Relaxed structures from a DFT study of interstitial H near the interface of SiO2 on Si0.75Ge0.25(110) strained to Si

They can include metastable forms and reference structures, such as a clean host or a free molecule. Learned potentials proposed many of the starting structures, and made any amorphous part.

A periodic cell (Ge24H7O73Si128, charge -1), relaxed in r2SCAN:
232
Lattice="10.8886 0 0 0 11.5491 0 -0.1192 0.8476 31.2664" pbc="T T T"
Si 1.514 4.106 0.548
Si 1.491 0.329 0.619
Si 7.934 2.171 0.632
Si 7.971 6.084 0.633
Si 2.864 6.048 0.682
Si 1.462 7.909 0.655
Si 2.73 9.889 0.683
Si 2.9 2.209 0.772
Si 6.682 4.143 0.836
Si 6.715 8.042 0.843
Si 8.078 9.942 0.81
Si 6.635 0.224 0.85
Si 9.499 2.214 2.447
Si 0.005 0.314 2.506
Si 0.028 4.127 2.453
Si 9.504 6.028 2.459
Ge 0.018 7.959 2.574
Si 9.542 9.934 2.623
Si 4.027 6.056 2.715
Si 3.992 9.909 2.667
Si 5.348 0.254 2.776
Si 4.042 2.186 2.787
Ge 5.399 4.127 2.809
Ge 5.399 7.999 2.792
Si 1.225 0.285 4.549
Si 8.168 2.2 4.457
Si 1.284 4.165 4.494
Si 8.201 6.039 4.481
Si 6.795 0.301 4.605
Ge 2.613 2.205 4.65
Si 2.667 6.053 4.608
Si 1.303 7.956 4.615
Ge 2.639 9.926 4.599
Ge 8.181 9.905 4.601
Si 6.853 4.129 4.657
Si 6.83 7.938 4.672
Si -0.007 0.243 6.548
Si 5.464 0.289 6.537
Ge 9.472 2.152 6.476
Ge 10.861 4.139 6.498
Si 4.072 6.06 6.515
Si 9.491 6.081 6.457
Si 10.839 7.982 6.543
Si 4.11 9.936 6.479
Ge 4.066 2.221 6.606
Si 5.459 4.158 6.555
Si 5.429 7.992 6.566
Si 9.513 9.908 6.574
Ge 8.118 6.075 8.422
Si 6.783 0.269 8.487
Si 2.665 2.143 8.531
Si 8.122 2.191 8.465
Si 1.337 4.051 8.478
Si 6.773 4.109 8.49
Ge 2.682 6.009 8.472
Si 1.286 7.941 8.473
Si 6.742 8.022 8.522
H 3.949 8.26 8.495
Si 2.971 9.551 8.492
Si 8.148 9.904 8.496
Ge 1.451 11.632 8.471
Si 9.495 2.168 10.39
Si -0.018 4.072 10.403
Si 4.067 6.1 10.415
Ge 9.538 6.052 10.403
Si -0.005 8.018 10.432
Si 9.514 9.915 10.415
Si -0.005 11.814 10.396
Ge 5.409 0.291 10.46
Si 4.001 2.212 10.451
Ge 5.405 4.136 10.455
Si 5.429 8 10.486
Si 4.063 9.889 10.541
Si 8.14 2.193 12.322
Si 1.316 4.103 12.347
Ge 2.676 6.066 12.346
Si 1.332 11.814 12.35
Si 2.678 2.189 12.39
Si 6.778 4.089 12.411
Ge 8.137 6.041 12.396
Si 1.31 8.027 12.401
Si 6.751 7.98 12.436
Si 2.702 9.918 12.447
Ge 8.159 9.896 12.385
Si 6.784 11.841 12.407
Si 4.053 2.172 14.304
Ge 9.522 2.224 14.257
Si 5.423 4.073 14.331
Si 0.015 4.153 14.302
Ge 4.097 6.07 14.33
Si 9.536 6.061 14.315
Ge 0.015 11.786 14.345
Si 5.418 11.827 14.325
Si -0.027 7.984 14.351
Si 5.431 8.033 14.395
Si 4.031 9.92 14.407
Si 9.486 9.869 14.372
Si 1.46 4.099 16.161
Ge 8.081 6.055 16.206
Si 2.778 2.166 16.265
Ge 8.201 2.197 16.275
Si 6.739 4.094 16.268
Si 2.73 6.036 16.267
Si 8.082 9.911 16.263
Si 1.351 11.848 16.337
Si 6.755 11.829 16.259
Ge 1.307 7.974 16.363
Si 6.694 8.02 16.392
Si 2.712 9.924 16.394
Si 0.19 4.194 18.075
Si 9.518 5.94 18.064
Si 4.113 2.181 18.217
Si 9.665 2.326 18.185
Si 5.443 4.111 18.237
Si 4.034 5.993 18.206
Si 9.412 9.972 18.174
Si 5.454 11.799 18.216
Si 10.667 7.975 18.254
Si -0.031 11.813 18.265
Si 5.293 7.947 18.366
Si 4.003 9.975 18.392
H 3.194 2.171 19.397
O 8.633 2.752 19.406
O 8.608 5.506 19.38
O 1.043 4.339 19.501
O 6.436 11.741 19.546
O 6.386 4.109 19.603
O 3.103 5.994 19.57
O 8.528 10.105 19.571
O 0.859 11.586 19.638
O 6.106 7.676 19.803
O 3.137 10.274 19.782
Si 7.964 4.129 19.945
Si 1.911 5.345 20.434
Si 0.279 7.928 20.533
Si 7.428 10.866 20.468
Si 1.777 10.65 20.591
O 1.011 6.553 21.022
O 1.078 9.257 21.018
H 9.846 7.963 21.192
Si 6.112 8.197 21.326
O 6.65 9.724 21.316
O 8.255 4.129 21.512
O 8.091 11.898 21.522
O 2.51 4.52 21.679
O 4.63 8.224 22
O 1.973 11.468 21.964
O 6.987 7.22 22.302
O 3.116 2.11 22.6
O 4.966 3.996 22.587
Si 3.37 3.701 22.743
Si 7.71 0.842 23.013
O 6.617 2.023 23.019
Si 8.732 4.607 22.956
O 9.192 6.168 23.021
Si 2.1 0.987 23.165
O 9.981 3.728 23.454
Si 8.106 7.283 23.489
O 0.724 1.7 23.642
Si 6.095 3.425 23.615
Si 4.45 8.344 23.606
O 8.423 8.877 23.662
O 9.046 1.284 23.781
O 7.384 4.381 23.85
O 7.025 11.175 23.795
O 3.207 9.286 23.981
Si 10.225 2.3 24.183
O 4.125 6.869 24.216
O 5.823 8.934 24.248
O 2.943 4.071 24.273
Si 7.233 9.72 24.416
O 2.695 11.784 24.476
H 0.366 9.222 24.843
O 0.788 10.084 24.828
Si 2.388 10.271 24.975
O 5.346 3.28 25.055
O 7.827 6.861 25.051
Si 3.898 3.809 25.566
O 10.138 2.546 25.789
Si 3.615 6.708 25.75
O 2.012 6.973 25.847
O 7.596 9.927 25.977
O 10.296 7.172 26.112
O 9.086 4.895 26.332
O 4.006 5.244 26.319
Si 8.818 6.49 26.284
H 6.688 0.717 26.486
O 3.257 2.692 26.52
O 2.861 10.021 26.509
O 4.38 7.856 26.579
Si 0.81 7.044 26.926
Si 9.469 3.45 26.956
Si 6.773 10.9 26.999
O 5.305 10.291 27.179
Si 4.074 9.281 27.285
O 8.129 2.81 27.613
O 8.148 7.054 27.636
O 1.372 1.318 27.789
O 0.879 5.76 27.875
O 1.011 8.312 27.89
Si 2.65 2.288 27.95
O 10.477 3.594 28.217
O 7.477 10.887 28.452
O 9.863 12.04 28.545
O 2.178 3.639 28.715
O 9.683 9.439 28.705
O 3.742 1.491 28.841
Si 0.795 4.472 28.827
O 3.856 8.893 28.842
O 7.378 4.963 28.901
Si 7.45 3.365 28.981
Si 7.428 6.561 28.992
Si 0.537 12.136 28.962
O 5.926 2.85 29.058
O 5.921 7.159 29.069
Si 0.357 9.193 29.062
O 1.111 10.627 29.119
Si 8.935 10.823 29.099
Si 4.805 2.073 29.915
Si 4.771 8 29.851
O 8.305 2.925 30.296
O 8.32 6.986 30.287
O 0.66 1.346 30.387
O 0.555 4.884 30.369
O 0.477 8.522 30.522
O 3.787 6.993 30.651
O 8.87 10.914 30.702
O 5.531 0.914 30.773
O 5.527 9.016 30.85
H 3.532 10.755 30.79
O 4 3.06 30.909
H 5.596 5.039 30.978

A periodic cell (Ge24H7O73Si128, charge -1), relaxed in r2SCAN:
232
Lattice="10.8886 0 0 0 11.5491 0 -0.1192 0.8476 31.2664" pbc="T T T"
Si 1.493 0.328 0.622
Si 7.933 2.165 0.635
Si 1.513 4.1 0.551
Si 7.969 6.083 0.633
Si 2.866 6.042 0.683
Si 1.465 7.905 0.659
Si 2.729 9.887 0.708
Si 2.903 2.207 0.775
Si 6.684 4.14 0.835
Si 6.714 8.045 0.828
Si 8.081 9.942 0.809
Si 6.634 0.219 0.855
Si 0.001 0.31 2.502
Si 9.492 2.206 2.453
Si 0.019 4.119 2.453
Si 9.498 6.024 2.464
Ge 0.017 7.952 2.575
Si 9.541 9.928 2.626
Si 4.032 6.052 2.713
Si 3.985 9.913 2.699
Si 5.351 0.251 2.784
Si 4.049 2.187 2.789
Ge 5.408 4.127 2.811
Ge 5.395 8.004 2.77
Si 1.241 0.283 4.532
Si 8.164 2.197 4.47
Si 1.277 4.162 4.489
Si 8.215 6.04 4.499
Si 6.786 0.293 4.622
Ge 2.617 2.208 4.647
Si 2.659 6.044 4.596
Si 6.829 7.932 4.639
Si 1.303 7.951 4.611
Ge 2.642 9.916 4.644
Ge 8.183 9.902 4.61
Si 6.859 4.132 4.662
Si 10.858 0.261 6.501
Ge 9.469 2.185 6.489
Ge 10.859 4.173 6.497
Si 4.074 6.019 6.487
Si 9.464 6.099 6.505
Si 5.406 7.939 6.493
Si 10.862 7.97 6.547
Si 5.465 0.248 6.568
Ge 4.088 2.203 6.593
Si 5.479 4.139 6.566
Si 4.09 9.887 6.566
Si 9.539 9.897 6.575
Ge 8.008 6.245 8.422
Ge 1.349 0.264 8.471
Si 6.81 0.289 8.492
Si 2.703 2.221 8.531
Si 8.112 2.232 8.469
Si 1.336 4.113 8.48
Si 6.808 4.174 8.489
Ge 2.723 6.055 8.473
Si 1.335 7.999 8.478
Si 6.528 8.321 8.514
H 5.559 9.637 8.501
Si 2.744 9.868 8.504
Si 8.203 9.954 8.497
Si -0.028 0.288 10.444
Si 9.489 2.203 10.386
Si -0.024 4.108 10.405
Ge 5.425 4.122 10.443
Si 4.075 6.072 10.445
Ge 9.512 6.077 10.351
Si 0.017 8.01 10.437
Si 9.54 9.908 10.418
Ge 5.411 11.81 10.443
Si 4.02 2.201 10.466
Si 5.403 7.972 10.545
Si 4.034 9.86 10.482
Si 8.133 2.197 12.319
Si 2.68 2.2 12.397
Si 1.307 4.105 12.352
Si 6.782 4.099 12.407
Ge 2.667 6.063 12.357
Ge 8.148 6.051 12.375
Si 1.308 8.026 12.41
Si 2.698 9.916 12.423
Ge 8.16 9.898 12.379
Si 1.343 11.822 12.37
Si 6.777 11.838 12.401
Si 6.75 7.981 12.458
Si 4.058 2.176 14.306
Ge 9.513 2.222 14.258
Si 5.428 4.077 14.33
Si 0.006 4.152 14.303
Ge 4.101 6.07 14.332
Si 9.528 6.064 14.309
Si 5.42 11.827 14.324
Si -0.031 7.982 14.355
Si 5.427 8.038 14.409
Si 4.028 9.924 14.392
Si 9.483 9.869 14.372
Ge 0.009 11.789 14.353
Si 1.457 4.1 16.159
Ge 8.079 6.058 16.204
Si 2.779 2.168 16.266
Ge 8.197 2.197 16.278
Si 6.738 4.096 16.271
Si 2.73 6.036 16.268
Si 8.081 9.912 16.265
Si 6.754 11.829 16.26
Si 1.351 11.85 16.34
Ge 1.308 7.974 16.363
Si 6.693 8.023 16.401
Si 2.712 9.926 16.383
Si 0.19 4.195 18.075
Si 9.518 5.941 18.061
Si 4.113 2.182 18.219
Si 9.665 2.327 18.184
Si 5.442 4.112 18.24
Si 4.033 5.992 18.208
Si 9.412 9.972 18.173
Si 5.453 11.798 18.217
Si 10.668 7.976 18.254
Si -0.032 11.815 18.267
Si 5.292 7.946 18.369
Si 4.003 9.975 18.384
H 3.194 2.171 19.398
O 8.633 2.753 19.405
O 8.607 5.507 19.376
O 1.042 4.339 19.501
O 6.433 11.737 19.547
O 6.386 4.11 19.606
O 3.103 5.994 19.572
O 8.527 10.103 19.569
O 0.855 11.588 19.642
O 6.104 7.673 19.806
O 3.13 10.271 19.771
Si 7.965 4.13 19.944
Si 1.91 5.344 20.435
Si 0.279 7.928 20.534
Si 7.427 10.863 20.468
Si 1.776 10.649 20.589
O 1.011 6.552 21.023
O 1.077 9.257 21.019
H 9.847 7.963 21.193
Si 6.11 8.195 21.328
O 6.652 9.721 21.318
O 8.263 4.131 21.51
O 8.093 11.894 21.521
O 2.509 4.518 21.68
O 4.628 8.226 21.999
O 1.979 11.466 21.961
O 6.983 7.217 22.306
O 3.119 2.109 22.599
O 4.967 3.997 22.585
Si 3.371 3.7 22.743
Si 7.712 0.842 23.01
O 6.619 2.024 23.011
Si 8.736 4.607 22.956
O 9.192 6.169 23.022
Si 2.102 0.986 23.163
O 9.985 3.729 23.456
Si 8.103 7.281 23.492
O 0.725 1.698 23.638
Si 6.097 3.425 23.611
Si 4.445 8.344 23.605
O 8.418 8.875 23.665
O 9.047 1.285 23.778
O 7.386 4.38 23.846
O 7.026 11.177 23.796
O 3.2 9.282 23.979
Si 10.228 2.299 24.181
O 4.124 6.867 24.212
O 5.817 8.938 24.247
O 2.945 4.068 24.273
Si 7.228 9.721 24.417
O 2.695 11.782 24.475
O 0.786 10.085 24.832
H 0.364 9.224 24.851
Si 2.386 10.27 24.974
O 5.35 3.277 25.051
O 7.827 6.856 25.053
Si 3.903 3.807 25.564
Si 3.617 6.705 25.748
O 10.141 2.543 25.788
O 2.014 6.967 25.849
O 7.59 9.926 25.979
O 10.298 7.165 26.113
O 9.085 4.889 26.332
O 4.012 5.242 26.317
Si 8.818 6.484 26.285
O 3.265 2.689 26.52
O 2.864 10.02 26.507
H 6.678 12.264 26.49
O 4.384 7.854 26.573
Si 0.811 7.041 26.927
Si 9.472 3.445 26.956
Si 6.771 10.898 27.004
O 5.306 10.285 27.196
Si 4.073 9.276 27.285
O 8.134 2.803 27.616
O 8.149 7.049 27.636
O 1.379 1.316 27.787
Si 2.655 2.286 27.95
O 0.881 5.761 27.881
O 1.012 8.313 27.887
O 10.482 3.59 28.215
O 7.484 10.889 28.453
O 9.872 12.039 28.545
O 2.183 3.638 28.713
O 9.688 9.438 28.711
O 3.747 1.489 28.843
Si 0.799 4.469 28.828
O 3.848 8.877 28.839
O 7.388 4.957 28.905
Si 7.456 3.358 28.985
Si 7.429 6.555 28.992
Si 0.545 12.134 28.961
O 5.931 2.846 29.062
O 5.919 7.144 29.064
Si 0.363 9.191 29.063
O 1.119 10.624 29.119
Si 8.941 10.825 29.1
Si 4.771 7.99 29.844
Si 4.808 2.07 29.918
O 8.309 2.916 30.301
O 8.318 6.986 30.287
O 0.67 1.344 30.386
O 0.557 4.876 30.371
O 0.487 8.52 30.522
O 3.792 6.987 30.656
O 8.876 10.921 30.704
O 5.529 0.912 30.779
O 5.535 9.015 30.827
H 3.548 10.749 30.828
O 4.001 3.059 30.909
H 5.597 5.035 30.978

A periodic cell (Ge24H7O73Si128, net moment 1 μB), relaxed in r2SCAN:
232
Lattice="10.8886 0 0 0 11.5491 0 -0.1192 0.8476 31.2664" pbc="T T T"
Si 1.505 4.098 0.541
Si 1.488 0.324 0.615
Si 7.926 2.161 0.622
Si 7.963 6.077 0.632
Si 1.46 7.902 0.649
Si 2.859 6.04 0.667
Si 2.724 9.884 0.693
Si 6.629 0.214 0.841
Si 2.896 2.204 0.767
Si 6.678 4.134 0.828
Si 8.069 9.933 0.805
Si 6.707 8.032 0.855
Si 9.487 2.202 2.442
Si 0.011 4.117 2.445
Si -0.004 0.305 2.498
Si 9.492 6.025 2.462
Ge 0.011 7.953 2.566
Si 9.533 9.924 2.62
Si 4.026 6.045 2.698
Si 3.987 9.906 2.681
Si 5.346 0.248 2.773
Si 4.044 2.182 2.781
Ge 5.402 4.122 2.803
Ge 5.388 7.993 2.811
Si 1.23 0.279 4.533
Si 8.16 2.192 4.455
Si 1.271 4.151 4.478
Si 8.197 6.044 4.491
Si 6.783 0.291 4.608
Ge 2.612 2.201 4.639
Si 2.65 6.036 4.574
Si 1.296 7.945 4.602
Ge 2.634 9.912 4.613
Ge 8.178 9.901 4.605
Si 6.856 4.127 4.651
Si 6.819 7.941 4.692
Si 5.457 0.27 6.549
Si 10.854 0.251 6.506
Ge 9.46 2.169 6.473
Ge -0.025 4.146 6.49
Si 5.468 4.14 6.545
Si 4.048 6.008 6.473
Si 9.499 6.088 6.457
Si -0.024 7.98 6.546
Si 4.059 9.936 6.539
Ge 4.068 2.211 6.59
Si 5.355 7.975 6.648
Si 9.52 9.895 6.572
H 4.654 7.884 8.152
Ge 8.135 6.054 8.418
Ge 1.34 0.265 8.476
Si 6.786 0.273 8.486
Si 2.696 2.218 8.533
Si 8.122 2.195 8.463
Si 1.321 4.098 8.482
Si 6.768 4.106 8.489
Ge 2.709 6.033 8.461
Si 1.345 7.992 8.469
Si 2.741 9.877 8.492
Si 8.173 9.926 8.498
Si 6.803 8.024 8.556
Si 9.481 2.19 10.396
Si -0.017 4.084 10.413
Si 4.082 6.091 10.416
Ge 9.544 6.066 10.405
Si 0.024 8.022 10.426
Si 9.524 9.907 10.424
Si -0.032 11.83 10.445
Ge 5.407 11.819 10.446
Si 4.013 2.205 10.464
Ge 5.417 4.128 10.46
Si 5.449 7.991 10.492
Si 4.045 9.863 10.462
Si 8.132 2.195 12.327
Ge 2.685 6.069 12.346
Si 2.685 2.193 12.398
Si 1.323 4.106 12.351
Si 6.784 4.099 12.415
Ge 8.138 6.057 12.394
Si 1.313 8.023 12.405
Si 2.715 9.902 12.413
Ge 8.167 9.903 12.393
Si 1.351 11.811 12.362
Si 6.777 11.836 12.403
Si 6.75 7.996 12.456
Si 4.061 2.176 14.309
Ge 9.525 2.221 14.256
Si 5.429 4.078 14.336
Si 0.015 4.155 14.3
Ge 4.102 6.071 14.333
Si 9.536 6.066 14.315
Si 5.421 11.828 14.326
Si -0.022 7.984 14.356
Si 5.429 8.037 14.408
Si 4.034 9.923 14.391
Si 9.492 9.871 14.38
Ge 0.023 11.786 14.353
Si 1.46 4.101 16.161
Ge 8.085 6.057 16.207
Si 2.782 2.171 16.268
Ge 8.206 2.197 16.276
Si 6.744 4.095 16.273
Si 2.731 6.038 16.268
Si 8.085 9.913 16.267
Si 6.76 11.831 16.258
Si 1.356 11.853 16.344
Ge 1.31 7.976 16.368
Si 6.698 8.022 16.399
Si 2.714 9.927 16.381
Si 0.193 4.197 18.079
Si 9.522 5.944 18.066
Si 4.116 2.183 18.221
Si 9.668 2.33 18.189
Si 5.444 4.113 18.243
Si 4.036 5.995 18.208
Si 9.414 9.973 18.179
Si 5.457 11.801 18.217
Si 10.671 7.978 18.259
Si -0.031 11.816 18.272
Si 5.294 7.948 18.373
Si 4.007 9.977 18.385
H 3.193 2.17 19.397
O 8.629 2.758 19.4
O 8.605 5.51 19.373
O 1.049 4.34 19.499
O 6.442 11.741 19.538
O 6.386 4.114 19.605
O 3.1 5.999 19.564
O 8.528 10.105 19.57
O 0.859 11.589 19.64
O 6.103 7.676 19.805
O 3.132 10.277 19.764
Si 7.965 4.134 19.949
Si 1.915 5.345 20.437
Si 0.284 7.931 20.541
Si 7.428 10.867 20.471
Si 1.781 10.654 20.592
O 1.013 6.552 21.022
O 1.086 9.259 21.017
H 9.848 7.968 21.191
Si 6.111 8.197 21.331
O 6.646 9.725 21.312
O 8.266 4.135 21.511
O 8.092 11.9 21.52
O 2.519 4.52 21.676
O 4.629 8.225 22.003
O 1.985 11.472 21.961
O 6.991 7.222 22.302
O 3.123 2.113 22.6
O 4.972 4 22.589
Si 3.377 3.703 22.746
Si 7.714 0.845 23.014
O 6.621 2.026 23.017
Si 8.738 4.61 22.96
O 9.195 6.172 23.024
Si 2.107 0.99 23.166
O 9.988 3.731 23.455
Si 8.107 7.285 23.492
O 0.73 1.701 23.639
Si 6.1 3.427 23.617
Si 4.45 8.345 23.61
O 8.424 8.879 23.663
O 9.052 1.285 23.776
O 7.029 11.178 23.796
O 7.389 4.382 23.851
O 3.206 9.285 23.985
Si 10.231 2.3 24.18
O 4.131 6.871 24.222
O 5.825 8.937 24.248
O 2.947 4.073 24.274
Si 7.235 9.722 24.418
O 2.7 11.785 24.477
H 0.364 9.229 24.838
O 0.787 10.089 24.828
Si 2.387 10.273 24.976
O 5.349 3.28 25.057
O 7.828 6.863 25.053
Si 3.901 3.811 25.567
O 10.139 2.545 25.788
Si 3.618 6.707 25.755
O 2.014 6.967 25.849
O 7.596 9.928 25.98
O 10.297 7.175 26.117
O 9.087 4.897 26.333
O 4.01 5.243 26.324
Si 8.819 6.491 26.284
H 6.693 0.721 26.496
O 3.256 2.694 26.521
O 2.857 10.023 26.512
O 4.377 7.855 26.59
Si 0.812 7.042 26.925
Si 9.469 3.45 26.951
Si 6.772 10.9 27
O 5.302 10.295 27.179
Si 4.072 9.285 27.285
O 8.126 2.814 27.609
O 8.149 7.05 27.639
O 1.367 1.316 27.789
Si 2.645 2.286 27.946
O 0.876 5.76 27.879
O 1.019 8.309 27.893
O 10.473 3.589 28.217
O 7.472 10.877 28.459
O 9.857 12.036 28.553
O 2.173 3.634 28.721
O 9.684 9.433 28.704
O 3.735 1.488 28.842
Si 0.791 4.468 28.823
O 3.859 8.905 28.849
O 7.374 4.964 28.92
Si 7.449 3.364 28.978
Si 7.429 6.563 28.994
Si 0.533 12.133 28.96
O 5.927 2.846 29.064
O 5.926 7.168 29.081
Si 0.358 9.19 29.057
O 1.109 10.625 29.128
Si 8.931 10.814 29.097
Si 4.763 7.999 29.85
Si 4.801 2.068 29.91
O 8.304 2.916 30.295
O 8.319 6.989 30.294
O 0.656 1.342 30.389
O 0.546 4.877 30.369
O 0.474 8.519 30.522
O 3.773 6.981 30.634
O 8.867 10.896 30.705
O 5.519 0.906 30.774
H 3.545 10.751 30.817
O 4 3.054 30.913
O 5.497 9.001 30.884
H 5.581 5.037 30.981

A periodic cell (Ge24H7O73Si128, net moment 1 μB), relaxed in r2SCAN:
232
Lattice="10.8886 0 0 0 11.5491 0 -0.1192 0.8476 31.2664" pbc="T T T"
Si 1.532 4.106 0.529
Si 1.518 0.336 0.595
Si 7.96 2.169 0.618
Si 7.994 6.091 0.61
Si 1.483 7.91 0.638
Si 2.884 6.048 0.671
Si 2.746 9.893 0.684
Si 6.661 0.223 0.838
Si 2.926 2.215 0.753
Si 6.715 4.146 0.817
Si 6.743 8.055 0.789
Si 8.11 9.951 0.783
Si 9.521 2.211 2.44
Si 0.047 4.128 2.439
Si 9.524 6.032 2.442
Si 0.035 0.317 2.484
Ge 0.042 7.96 2.56
Si 9.571 9.939 2.599
Si 4.053 6.058 2.7
Ge 5.417 8.008 2.721
Si 4.012 9.917 2.67
Si 5.377 0.255 2.764
Si 4.085 2.192 2.761
Ge 5.433 4.136 2.788
Si 1.28 0.295 4.512
Si 8.185 2.202 4.452
Si 1.326 4.158 4.463
Si 8.227 6.047 4.468
Si 6.807 0.299 4.603
Ge 2.662 2.21 4.617
Si 6.88 4.136 4.642
Si 2.693 6.055 4.592
Si 1.327 7.953 4.598
Si 6.849 7.955 4.589
Ge 2.669 9.913 4.617
Ge 8.211 9.916 4.575
Si 9.552 6.071 6.423
Si 0.012 0.272 6.475
Si 5.475 0.264 6.546
Ge 9.487 2.177 6.469
Ge 0.028 4.139 6.466
Si 5.488 4.148 6.54
Si 4.097 6.043 6.498
Si 0 7.985 6.535
Si 5.438 7.979 6.45
Si 9.574 9.921 6.53
Ge 4.091 2.215 6.585
Si 4.096 9.909 6.551
Si 6.993 8.022 8.158
Ge 8.197 6.015 8.373
Si 8.227 9.957 8.437
Ge 1.356 0.27 8.468
Si 6.797 0.269 8.48
Si 2.714 2.224 8.53
Si 8.132 2.196 8.46
Si 1.344 4.111 8.481
Si 6.777 4.109 8.485
Ge 2.729 6.058 8.472
Si 1.344 7.998 8.474
Si 2.749 9.87 8.495
H 6.155 8.017 9.538
Si 9.483 2.186 10.393
Si -0.018 4.085 10.411
Ge 9.538 6.069 10.403
Si 0.019 8.018 10.432
Si 9.51 9.894 10.41
Si -0.038 11.819 10.437
Ge 5.415 11.808 10.446
Si 4.013 2.195 10.47
Ge 5.422 4.12 10.463
Si 4.013 6.032 10.479
Si 3.974 9.908 10.511
Si 5.173 7.974 10.865
Si 8.125 2.186 12.328
Si 2.667 2.18 12.402
Si 1.278 4.074 12.38
Si 6.772 4.087 12.426
Ge 2.625 6.032 12.397
Ge 8.121 6.046 12.392
Si 1.291 8.014 12.42
Ge 8.15 9.895 12.386
Si 1.305 11.817 12.386
Si 6.766 11.83 12.413
Si 2.664 9.917 12.453
Si 6.739 7.987 12.557
Si 4.041 2.165 14.316
Ge 9.479 2.211 14.284
Si -0.024 4.133 14.324
Si 5.411 4.066 14.346
Si 9.512 6.055 14.321
Si 5.404 11.819 14.337
Ge 4.083 6.059 14.354
Si -0.048 7.975 14.366
Si 4.013 9.917 14.411
Si 9.466 9.86 14.385
Ge -0.018 11.786 14.375
Si 5.407 8.029 14.475
Si 1.436 4.088 16.174
Ge 8.062 6.047 16.216
Si 2.761 2.16 16.275
Ge 8.169 2.185 16.301
Si 6.716 4.088 16.291
Si 2.708 6.023 16.285
Si 8.063 9.902 16.276
Si 6.732 11.816 16.274
Ge 1.291 7.965 16.375
Si 2.692 9.919 16.397
Si 1.333 11.844 16.355
Si 6.683 8.012 16.45
Si 0.173 4.186 18.094
Si 9.505 5.934 18.07
Si 4.092 2.171 18.232
Si 9.646 2.32 18.202
Si 4.012 5.988 18.226
Si 9.4 9.964 18.182
Si 5.431 11.787 18.231
Si 5.416 4.104 18.262
Si 10.655 7.969 18.267
Si -0.049 11.808 18.285
Si 5.281 7.935 18.397
Si 3.986 9.96 18.4
H 3.162 2.156 19.402
O 8.605 2.748 19.41
O 8.577 5.503 19.37
O 1.029 4.333 19.514
O 6.422 11.732 19.548
O 6.364 4.103 19.621
O 3.073 6.004 19.579
O 8.509 10.094 19.569
O 0.842 11.58 19.652
O 6.091 7.661 19.826
O 3.108 10.253 19.777
Si 7.945 4.128 19.955
Si 1.893 5.341 20.452
Si 7.417 10.861 20.474
Si 0.26 7.923 20.552
Si 1.762 10.642 20.604
O 0.986 6.544 21.039
O 1.056 9.254 21.035
H 9.819 7.961 21.189
Si 6.101 8.196 21.345
O 6.641 9.721 21.322
O 8.265 4.137 21.512
O 8.091 11.896 21.515
O 2.509 4.516 21.685
O 4.615 8.233 22.005
O 1.983 11.466 21.966
O 6.976 7.219 22.318
O 3.133 2.108 22.598
O 4.974 4.004 22.584
Si 3.38 3.701 22.746
Si 7.719 0.85 23.006
O 6.628 2.033 23.004
Si 8.743 4.617 22.957
O 9.195 6.18 23.017
Si 2.113 0.989 23.165
O 9.995 3.74 23.45
Si 8.105 7.288 23.494
O 0.738 1.708 23.628
Si 6.107 3.432 23.609
Si 4.441 8.352 23.612
O 8.416 8.882 23.666
O 9.059 1.294 23.763
O 7.395 4.387 23.849
O 7.035 11.188 23.796
O 3.19 9.28 23.989
Si 10.239 2.307 24.169
O 4.136 6.87 24.213
O 5.813 8.955 24.246
O 2.955 4.069 24.276
Si 7.228 9.731 24.416
O 2.702 11.787 24.478
O 0.782 10.101 24.848
H 0.355 9.242 24.854
O 5.363 3.283 25.05
Si 2.384 10.277 24.981
O 7.833 6.859 25.053
Si 3.918 3.813 25.564
Si 3.631 6.708 25.748
O 10.158 2.544 25.777
O 2.028 6.971 25.847
O 7.585 9.934 25.98
O 10.312 7.17 26.102
O 9.103 4.892 26.326
O 4.025 5.246 26.32
Si 8.834 6.486 26.274
H 6.663 0.724 26.485
O 3.286 2.693 26.521
O 2.868 10.028 26.513
O 4.395 7.862 26.569
Si 9.489 3.446 26.943
Si 0.822 7.042 26.918
Si 6.767 10.909 27.003
O 5.309 10.29 27.221
Si 4.076 9.28 27.285
O 8.15 2.802 27.602
O 8.169 7.052 27.628
O 1.399 1.314 27.775
Si 2.672 2.288 27.944
O 0.891 5.76 27.871
O 1.019 8.31 27.886
O 10.494 3.586 28.208
O 7.493 10.912 28.448
O 9.889 12.047 28.523
O 2.194 3.636 28.715
O 9.695 9.445 28.698
O 3.759 1.49 28.844
Si 0.81 4.468 28.815
O 3.846 8.865 28.837
O 7.413 4.955 28.905
Si 0.56 12.136 28.944
Si 7.479 3.356 28.97
Si 7.449 6.554 28.977
O 5.954 2.845 29.054
O 5.935 7.134 29.054
Si 0.368 9.195 29.051
O 1.127 10.626 29.12
Si 8.955 10.837 29.078
Si 4.792 7.991 29.827
Si 4.828 2.074 29.905
O 8.332 2.913 30.289
O 8.342 6.991 30.27
O 0.682 1.35 30.371
O 0.568 4.88 30.361
O 0.488 8.527 30.517
O 3.832 6.992 30.669
O 8.906 10.938 30.686
O 5.544 0.916 30.775
O 5.571 9.029 30.788
H 3.58 10.747 30.816
O 4.031 3.071 30.9
H 5.62 5.037 30.968
